Relaxed surfaces of W7Mo4Tc2Pb (P4/nmm)

Miller indices refer to the conventional cell with roughly a = 3.1 Å, c = 46.2 Å. A slab's termination, or an adsorbate's site, needn't be the most stable one. Unless it was free, the lattice is the bulk crystal's, which may come from another functional.

A (001) slab (8 Mo, 2 Pb, 4 Tc and 14 W atoms), relaxed in r2SCAN+rVV10:
28
Lattice="3.1493 0 0 0 3.1493 0 0 0 57.8777" pbc="T T F"
Pb 2.362 2.362 7.326
Tc 0.787 0.787 9.474
Mo 2.362 2.362 10.789
Mo 0.787 0.787 12.446
Mo 2.362 2.362 13.916
Tc 0.787 0.787 15.552
Mo 2.362 2.362 17.066
W 0.787 0.787 18.652
W 2.362 2.362 20.219
W 0.787 0.787 21.818
W 2.362 2.362 23.388
W 0.787 0.787 24.984
W 2.362 2.362 26.558
W 0.787 0.787 28.15
W 2.362 2.362 29.728
W 0.787 0.787 31.32
W 2.362 2.362 32.894
W 0.787 0.787 34.49
W 2.362 2.362 36.06
W 0.787 0.787 37.659
W 2.362 2.362 39.226
Mo 0.787 0.787 40.811
Tc 2.362 2.362 42.326
Mo 0.787 0.787 43.961
Mo 2.362 2.362 45.432
Mo 0.787 0.787 47.089
Tc 2.362 2.362 48.404
Pb 0.787 0.787 50.552

A (111) slab (40 Mo, 10 Pb, 20 Tc and 70 W atoms), relaxed in r2SCAN+rVV10 with the first 52 atoms held:
140
Lattice="4.4538 0 0 2.2269 46.3048 0 0 0 25.712" pbc="T T F"
W 4.454 3.685 10.822
W 2.227 5.279 10.899
W 4.454 6.849 10.974
W 2.227 8.445 11.051
W 4.454 10.012 11.127
Mo 2.227 11.593 11.203
Tc 4.454 13.104 11.275
Mo 2.227 14.737 11.354
Mo 4.454 16.207 11.425
Mo 2.227 17.857 11.504
Tc 4.454 19.191 11.569
Pb 2.227 21.276 11.669
Pb 4.454 24.386 11.819
Tc 2.227 26.471 11.919
Mo 4.454 27.806 11.983
Mo 2.227 29.455 12.063
Mo 4.454 30.925 12.134
Tc 2.227 32.559 12.212
Mo 4.454 34.069 12.285
W 2.227 35.65 12.361
W 4.454 37.217 12.436
W 2.227 38.813 12.513
W 4.454 40.383 12.589
W 2.227 41.977 12.666
W 4.454 43.549 12.741
W 2.227 45.142 12.818
W 2.227 0.413 12.894
W 4.454 2.006 12.971
W 2.227 3.578 13.046
W 4.454 5.172 13.123
W 2.227 6.742 13.199
W 4.454 8.338 13.275
W 2.227 9.905 13.351
Mo 4.454 11.486 13.427
Tc 2.227 12.997 13.5
Mo 4.454 14.63 13.578
Mo 2.227 16.1 13.649
Mo 4.454 17.75 13.729
Tc 2.227 19.084 13.793
Pb 4.454 21.169 13.893
Pb 2.227 24.279 14.043
Tc 4.454 26.364 14.143
Mo 2.227 27.698 14.208
Mo 4.454 29.348 14.287
Mo 2.227 30.818 14.358
Tc 4.454 32.451 14.437
Mo 2.227 33.962 14.509
W 4.454 35.543 14.585
W 2.227 37.11 14.661
W 4.454 38.706 14.738
W 2.227 40.276 14.813
W 4.454 41.87 14.89
Pb 4.454 25.471 6.604
Tc 2.226 26.898 7.568
Mo 4.453 28.23 7.612
Mo 2.226 29.796 7.731
Mo 4.454 31.242 7.778
Mo 4.454 34.361 7.915
Tc 2.226 32.869 8.001
W 2.227 35.941 7.997
W 4.454 37.475 8.049
W 2.227 39.062 8.107
W 4.454 40.621 8.19
W 2.227 42.201 8.263
W 4.454 43.773 8.345
W 2.227 45.359 8.419
W 2.227 0.634 8.496
W 4.454 2.22 8.58
W 2.227 3.795 8.656
W 4.454 5.375 8.738
W 2.227 6.939 8.804
Pb 4.454 20.766 8.756
W 4.454 8.526 8.898
W 2.227 10.064 8.988
Mo 4.454 11.653 9.046
Mo 4.454 14.8 9.213
Tc 2.227 13.138 9.276
Mo 2.227 16.25 9.306
Mo 4.454 17.849 9.349
Pb 2.226 24.56 9.328
Tc 2.227 19.192 9.488
Tc 4.453 26.624 9.658
Mo 2.227 27.967 9.769
Mo 4.454 29.607 9.843
Mo 2.227 31.078 9.92
Tc 4.454 32.688 10.019
Mo 2.227 34.211 10.074
W 4.454 35.782 10.129
W 2.227 37.349 10.207
W 4.454 38.937 10.275
W 2.227 40.509 10.352
W 4.454 42.093 10.426
W 2.227 43.669 10.504
W 4.454 45.253 10.579
W 4.454 0.525 10.656
W 2.227 2.111 10.736
W 2.227 43.444 14.976
W 4.454 0.302 15.133
W 4.454 45.03 15.056
W 2.227 1.886 15.208
W 4.454 3.462 15.286
W 2.227 5.046 15.36
W 4.454 6.618 15.437
W 2.227 8.206 15.505
W 4.454 9.773 15.583
Mo 2.227 11.344 15.637
Tc 4.454 12.867 15.693
Mo 2.227 14.477 15.792
Mo 4.454 15.948 15.869
Mo 2.227 17.588 15.943
Tc 4.455 18.931 16.054
Tc 2.227 26.363 16.224
Pb 2.228 20.995 16.384
Mo 4.454 27.706 16.363
Mo 2.227 29.305 16.406
Tc 2.227 32.417 16.436
Mo 4.454 30.755 16.499
Mo 4.454 33.902 16.666
W 2.227 35.491 16.724
W 4.454 37.029 16.814
W 2.227 38.616 16.908
Pb 4.454 24.789 16.956
W 4.454 40.18 16.974
W 2.227 41.76 17.056
W 4.454 43.335 17.131
W 2.227 44.921 17.215
W 2.227 0.196 17.293
W 4.454 1.782 17.367
W 2.227 3.354 17.449
W 4.454 4.934 17.522
W 2.227 6.493 17.605
W 4.454 8.08 17.663
W 2.227 9.614 17.715
Tc 2.227 12.686 17.711
Mo 4.454 11.194 17.797
Mo 4.454 14.313 17.934
Mo 2.227 15.759 17.981
Mo 4.455 17.325 18.1
Tc 2.228 18.657 18.144
Pb 4.454 20.084 19.108

A (112) slab (40 Mo, 10 Pb, 20 Tc and 70 W atoms), relaxed in r2SCAN+rVV10 with the first 60 atoms held:
140
Lattice="4.4538 0 0 0 46.4652 0 0 0 27.7415" pbc="T T F"
Pb 2.227 20.936 11.505
W 0 44.932 11.578
W 2.227 0.039 11.73
Pb 0 24.035 11.803
W 0 1.625 11.883
W 2.227 3.192 12.033
Tc 2.227 26.113 12.003
Mo 0 27.443 12.131
W 0 4.781 12.186
W 2.227 6.345 12.337
Mo 2.227 29.087 12.29
Mo 0 30.551 12.431
W 0 7.936 12.49
W 2.227 9.497 12.641
Tc 2.227 32.179 12.588
Mo 0 33.684 12.733
Mo 0 11.073 12.792
Tc 2.227 12.578 12.937
W 2.227 35.26 12.884
W 0 36.822 13.035
Mo 0 14.206 13.094
Mo 2.227 15.671 13.235
W 2.227 38.412 13.188
W 0 39.977 13.338
Mo 0 17.315 13.393
Tc 2.227 18.645 13.521
W 2.227 41.566 13.491
W 0 43.132 13.642
Pb 0 20.722 13.722
W 2.227 44.719 13.795
W 0 46.29 13.946
Pb 2.227 23.822 14.02
W 2.227 1.412 14.099
Tc 0 25.9 14.22
W 0 2.978 14.25
Mo 2.227 27.229 14.348
W 2.227 4.567 14.403
Mo 0 28.873 14.506
W 0 6.132 14.554
Mo 2.227 30.338 14.648
W 2.227 7.722 14.707
Tc 0 31.966 14.804
W 0 9.284 14.857
Mo 2.227 33.471 14.949
Mo 2.227 10.86 15.009
W 0 35.047 15.101
Tc 0 12.365 15.154
Mo 2.227 13.993 15.311
W 2.227 36.608 15.251
W 0 38.199 15.404
Mo 0 15.457 15.452
Mo 2.227 17.101 15.61
W 2.227 39.763 15.555
Tc 0 18.431 15.738
W 0 41.352 15.708
Pb 2.227 20.509 15.938
W 2.227 42.919 15.859
W 0 44.506 16.012
Pb 0 23.608 16.237
W 2.227 46.077 16.163
Pb 0 25.421 6.599
Tc 2.227 26.76 7.675
Mo 0 28.088 7.79
Mo 2.227 29.644 7.98
Mo 0 31.084 8.101
Tc 2.227 32.697 8.392
Mo 0 34.189 8.383
W 2.227 35.762 8.537
W 0 37.29 8.665
W 2.227 38.872 8.798
W 0 40.426 8.956
W 2.227 42 9.106
W 0 43.567 9.267
Pb 2.227 24.378 9.35
W 2.227 45.147 9.421
W 0 0.254 9.578
W 2.227 1.833 9.732
Tc 0 26.377 9.751
W 0 3.403 9.877
Mo 2.227 27.714 9.931
W 2.227 4.979 10.033
Mo 0 29.348 10.084
W 0 6.538 10.173
Mo 2.227 30.81 10.231
W 2.227 8.121 10.344
Tc 0 32.417 10.403
W 0 9.652 10.508
Mo 2.227 33.933 10.531
Mo 2.227 11.247 10.643
W 0 35.501 10.66
W 2.227 37.061 10.814
Tc 0 12.718 10.95
Mo 2.227 14.4 10.956
W 0 38.644 10.958
Mo 0 15.834 11.128
W 2.227 40.209 11.11
Mo 2.227 17.48 11.262
W 0 41.787 11.261
W 2.227 43.356 11.416
Tc 0 18.78 11.483
W 0 1.188 16.326
Tc 2.227 25.764 16.259
W 2.227 2.757 16.48
Mo 0 27.064 16.48
W 0 4.335 16.632
Mo 2.227 28.71 16.613
W 2.227 5.9 16.783
Mo 0 30.144 16.785
Tc 2.227 31.826 16.792
W 0 7.483 16.927
W 2.227 9.043 17.082
Mo 0 33.297 17.098
Mo 0 10.611 17.21
W 2.227 34.892 17.233
Tc 2.227 12.127 17.339
W 0 36.423 17.398
Mo 0 13.734 17.511
W 2.227 38.006 17.568
Mo 2.227 15.196 17.658
W 0 39.565 17.709
Mo 0 16.83 17.81
W 2.227 41.141 17.864
Tc 2.227 18.167 17.991
W 0 42.711 18.01
W 2.227 44.29 18.164
W 0 45.863 18.32
Pb 0 20.167 18.391
W 2.227 0.977 18.474
W 0 2.544 18.636
W 2.227 4.118 18.785
W 0 5.672 18.943
W 2.227 7.254 19.077
W 0 8.782 19.205
Tc 0 11.847 19.349
Mo 2.227 10.356 19.359
Mo 2.227 13.46 19.641
Mo 0 14.9 19.761
Mo 2.227 16.456 19.952
Tc 0 17.784 20.066
Pb 2.227 19.123 21.142

A (113) slab (40 Mo, 10 Pb, 20 Tc and 70 W atoms), relaxed in r2SCAN+rVV10 with the first 84 atoms held:
140
Lattice="4.4538 0 0 2.2269 46.7312 0 0 0 29.7232" pbc="T T F"
W 4.454 38.246 11.639
W 4.454 7.519 11.701
Pb 4.454 23.633 11.778
W 2.227 9.072 11.925
W 2.227 39.802 11.864
Tc 2.227 25.699 12.077
W 4.454 41.382 12.092
Mo 4.454 10.639 12.151
Mo 4.454 27.021 12.268
W 2.227 42.94 12.317
Tc 2.227 12.135 12.367
Mo 2.227 28.656 12.504
W 4.454 44.517 12.545
Mo 4.454 13.754 12.601
Mo 4.454 30.112 12.714
Mo 2.227 15.21 12.812
W 2.227 46.08 12.77
Tc 2.227 31.731 12.948
W 2.227 0.926 12.998
Mo 4.454 16.845 13.048
W 4.454 2.484 13.223
Tc 2.227 18.167 13.239
Mo 4.454 33.227 13.164
W 2.227 34.794 13.39
W 2.227 4.064 13.452
Pb 4.454 20.233 13.537
W 4.454 36.347 13.615
W 4.454 5.619 13.676
W 2.227 37.928 13.843
W 2.227 7.201 13.905
Pb 2.227 23.315 13.982
W 4.454 8.753 14.129
W 4.454 39.484 14.068
Tc 4.454 25.381 14.281
W 2.227 41.064 14.296
Mo 2.227 10.32 14.355
Mo 2.227 26.703 14.472
W 4.454 42.621 14.521
Tc 4.454 11.817 14.571
Mo 4.454 28.337 14.708
W 2.227 44.199 14.749
Mo 2.227 13.435 14.805
Mo 2.227 29.794 14.918
Mo 4.454 14.892 15.016
W 4.454 45.761 14.974
W 4.454 0.608 15.202
Tc 4.454 31.412 15.152
Mo 2.227 16.526 15.252
W 2.227 2.165 15.427
Tc 4.454 17.849 15.443
Mo 2.227 32.909 15.368
W 4.454 34.476 15.594
W 4.454 3.746 15.656
Pb 2.227 19.915 15.741
W 2.227 36.029 15.819
W 2.227 5.301 15.88
W 4.454 37.61 16.047
W 4.454 6.882 16.109
Pb 4.454 22.996 16.186
W 2.227 8.435 16.333
W 2.227 39.165 16.272
Tc 2.227 25.062 16.485
W 4.454 40.745 16.5
Mo 4.454 10.002 16.559
Mo 4.454 26.385 16.676
W 2.227 42.303 16.725
Tc 2.227 11.498 16.775
Mo 2.227 28.019 16.912
Mo 4.454 13.117 17.009
W 4.454 43.881 16.953
Mo 4.454 29.476 17.122
Mo 2.227 14.574 17.22
W 2.227 45.443 17.178
W 2.227 0.289 17.406
Tc 2.227 31.094 17.356
Mo 4.454 16.208 17.456
W 4.454 1.847 17.631
Tc 2.227 17.53 17.647
Mo 4.454 32.591 17.572
W 2.227 34.158 17.798
W 2.227 3.427 17.86
Pb 4.454 19.596 17.945
W 4.454 35.71 18.023
W 4.454 4.983 18.084
Pb 4.454 25.276 6.645
Tc 2.227 26.564 7.778
Mo 4.454 27.887 7.953
Mo 2.227 29.424 8.224
Mo 4.454 30.855 8.405
Tc 2.227 32.445 8.786
Mo 4.454 33.934 8.837
W 2.227 35.494 9.071
Pb 2.227 24.104 9.335
W 4.454 37.017 9.271
W 2.227 38.587 9.488
W 4.454 40.131 9.725
Tc 4.454 26.098 9.838
W 2.227 41.694 9.948
Mo 2.227 27.403 10.078
W 4.454 43.255 10.18
Mo 4.454 29.03 10.318
W 2.227 44.827 10.405
Mo 2.227 30.481 10.53
W 4.454 46.395 10.633
Tc 4.454 32.073 10.782
W 4.454 1.237 10.861
Mo 2.227 33.584 10.978
W 2.227 2.803 11.083
W 4.454 35.134 11.181
W 4.454 4.377 11.311
W 2.227 36.686 11.407
W 2.227 5.934 11.524
W 2.227 37.295 18.199
W 2.227 6.543 18.316
W 4.454 38.852 18.412
W 4.454 8.095 18.542
W 2.227 40.426 18.64
Mo 2.227 9.645 18.745
Tc 4.454 11.156 18.941
W 4.454 41.992 18.862
W 2.227 43.565 19.091
Mo 2.227 12.748 19.193
W 4.454 45.134 19.318
Mo 4.454 14.199 19.406
W 2.227 46.705 19.543
Mo 2.227 15.826 19.645
W 2.227 1.535 19.775
Tc 4.454 17.131 19.885
W 4.454 3.098 19.998
W 2.227 4.642 20.235
Pb 2.227 19.125 20.388
W 4.454 6.212 20.452
W 2.227 7.736 20.653
Mo 4.454 9.295 20.886
Tc 2.227 10.784 20.937
Mo 4.454 12.374 21.318
Mo 2.227 13.805 21.499
Mo 4.454 15.342 21.77
Tc 2.227 16.665 21.945
Pb 4.454 17.953 23.079

A (112) slab (40 Mo, 10 Pb, 20 Tc and 70 W atoms), relaxed in r2SCAN+rVV10 with the first 52 atoms held:
140
Lattice="4.4538 0 0 0 46.4652 0 0 0 25.672" pbc="T T F"
Tc 2.227 13.005 10.794
W 0 37.249 10.892
Mo 0 14.633 10.951
W 2.227 38.839 11.045
Mo 2.227 16.098 11.092
W 0 40.404 11.195
Mo 0 17.742 11.25
W 2.227 41.993 11.348
Tc 2.227 19.071 11.378
W 0 43.559 11.499
Pb 0 21.149 11.578
W 2.227 45.146 11.652
W 0 0.252 11.803
Pb 2.227 24.249 11.877
W 2.227 1.839 11.956
W 0 3.405 12.107
Tc 0 26.326 12.077
Mo 2.227 27.656 12.205
W 2.227 4.994 12.26
W 0 6.559 12.411
Mo 0 29.3 12.363
Mo 2.227 30.765 12.504
W 2.227 8.149 12.564
W 0 9.71 12.714
Tc 0 32.393 12.661
Mo 2.227 33.898 12.806
Mo 2.227 11.286 12.866
Tc 0 12.792 13.011
W 0 35.474 12.958
W 2.227 37.035 13.108
Mo 2.227 14.419 13.168
Mo 0 15.884 13.309
W 0 38.626 13.261
W 2.227 40.19 13.412
Mo 2.227 17.528 13.467
Tc 0 18.858 13.595
W 0 41.779 13.565
W 2.227 43.346 13.716
Pb 2.227 20.936 13.795
W 0 44.932 13.869
W 2.227 0.039 14.02
Pb 0 24.035 14.094
W 0 1.625 14.173
W 2.227 3.192 14.324
Tc 2.227 26.113 14.294
Mo 0 27.443 14.422
W 0 4.781 14.477
W 2.227 6.345 14.627
Mo 2.227 29.087 14.58
Mo 0 30.551 14.721
W 0 7.936 14.78
Tc 2.227 32.179 14.878
Pb 2.227 25.571 6.724
W 0 0.86 7.548
W 2.227 2.347 7.633
W 0 3.917 7.746
Tc 0 26.953 7.752
W 2.227 5.438 7.87
Mo 2.227 28.282 7.859
W 0 6.993 8.014
Mo 0 29.84 8.052
W 2.227 8.547 8.184
Mo 2.227 31.282 8.169
W 0 10.078 8.363
Mo 2.227 34.383 8.45
Mo 2.227 11.66 8.497
Tc 0 32.897 8.466
Pb 2.227 20.78 8.647
W 0 35.954 8.608
W 2.227 37.485 8.743
Tc 0 13.143 8.805
Mo 2.227 14.798 8.814
W 0 39.077 8.887
Mo 0 16.244 8.978
Mo 2.227 17.838 9.095
W 2.227 40.632 9.053
W 0 42.223 9.205
Tc 0 19.171 9.299
W 2.227 43.79 9.345
Pb 0 24.536 9.4
W 0 45.375 9.442
W 2.227 0.438 9.515
W 0 2.067 9.736
Tc 2.227 26.584 9.828
W 2.227 3.635 9.88
W 0 5.229 10.037
Mo 0 27.919 10
W 2.227 6.781 10.182
Mo 2.227 29.554 10.153
W 0 8.37 10.345
Mo 0 31.016 10.3
W 2.227 9.924 10.489
Tc 2.227 32.623 10.476
Mo 0 34.134 10.603
Mo 0 11.501 10.656
W 2.227 35.701 10.736
W 2.227 9.483 14.936
Mo 0 33.684 15.016
Mo 0 11.05 15.069
Tc 2.227 12.561 15.196
W 2.227 35.26 15.183
W 0 36.814 15.327
Mo 0 14.169 15.372
Mo 2.227 15.631 15.519
W 2.227 38.403 15.49
W 0 39.955 15.635
Mo 0 17.265 15.672
Tc 2.227 18.601 15.844
W 2.227 41.549 15.792
W 0 43.118 15.936
W 2.227 44.747 16.157
W 0 46.274 16.23
W 2.227 1.394 16.327
Pb 0 20.648 16.272
Tc 0 26.013 16.373
W 0 2.961 16.467
W 2.227 4.553 16.619
Mo 2.227 27.346 16.577
Mo 0 28.941 16.694
W 0 6.108 16.785
W 2.227 7.699 16.929
Mo 2.227 30.386 16.858
Tc 0 32.041 16.867
Pb 2.227 24.404 17.025
W 0 9.231 17.064
Mo 2.227 10.801 17.222
Tc 0 12.287 17.207
Mo 2.227 33.525 17.175
W 0 35.106 17.309
Mo 2.227 13.902 17.503
W 2.227 36.637 17.488
Mo 0 15.345 17.62
W 0 38.191 17.658
Mo 2.227 16.903 17.813
W 2.227 39.746 17.802
Tc 0 18.232 17.92
W 0 41.267 17.926
W 2.227 42.838 18.039
W 0 44.324 18.124
Pb 2.227 19.613 18.949
